Relaxed crystal structures

V2CS2 (P-3m1), relaxed in r2SCAN+rVV10:
{"group": "P-3m1", "cell": {"a": 3.052, "c": 8.413}, "sites": [["V", "2d", "1/3", "2/3", 0.1292], ["C", "1a", 0, 0, 0], ["S", "2d", "2/3", "1/3", 0.3146]]}

VS (P63/mmc), no spin, relaxed in r2SCAN+rVV10:
{"group": "P6_3/mmc", "cell": {"a": 3.163, "c": 6.058}, "sites": [["V", "2a", 0, 0, 0], ["S", "2c", "1/3", "2/3", 0.25]]}

Nb2CS2 (P3m1), relaxed in r2SCAN+rVV10:
{"group": "P3m1", "cell": {"a": 3.266, "c": 8.603}, "sites": [["C", "1a", 0, 0, 0], ["Nb", "1b", "1/3", "2/3", 0.1342], ["S", "1c", "2/3", "1/3", 0.3227], ["Nb", "1c", "2/3", "1/3", 0.855], ["S", "1a", 0, 0, 0.6665]]}

Ta2CS2 (R3m), relaxed in r2SCAN+rVV10:
{"group": "R3m", "cell": {"a": 3.297, "c": 26.243}, "sites": [["C", "3a", 0, 0, 0], ["Ta", "3a", 0, 0, 0.3834], ["Ta", "3a", 0, 0, 0.2833], ["S", "3a", 0, 0, 0.7756], ["S", "3a", 0, 0, 0.5577]]}

Hf2CS2 (R3m), no spin, relaxed in r2SCAN+rVV10:
{"group": "R3m", "cell": {"a": 3.437, "c": 26.689}, "sites": [["C", "3a", 0, 0, 0], ["Hf", "3a", 0, 0, 0.3873], ["Hf", "3a", 0, 0, 0.2792], ["S", "3a", 0, 0, 0.7768], ["S", "3a", 0, 0, 0.5565]]}

Nb2SiTe2 (I4/mmm), relaxed in r2SCAN+rVV10:
{"group": "I4/mmm", "cell": {"a": 3.375, "c": 18.476}, "sites": [["Si", "2a", 0, 0, 0], ["Nb", "4e", 0, 0, 0.4234], ["Te", "4e", 0, 0, 0.1666]]}

Nb2CSe2 (R-3m), relaxed in r2SCAN+rVV10:
{"group": "R-3m", "cell": {"a": 3.289, "c": 27.829}, "sites": [["Nb", "6c", 0, 0, 0.3768], ["C", "3a", 0, 0, 0], ["Se", "6c", 0, 0, 0.1078]]}

Nb2CS2 (P-3m1), relaxed in rev-vdW-DF2:
{"group": "P-3m1", "cell": {"a": 3.269, "c": 8.605}, "sites": [["Nb", "2d", "1/3", "2/3", 0.1385], ["C", "1a", 0, 0, 0], ["S", "2d", "2/3", "1/3", 0.3289]]}
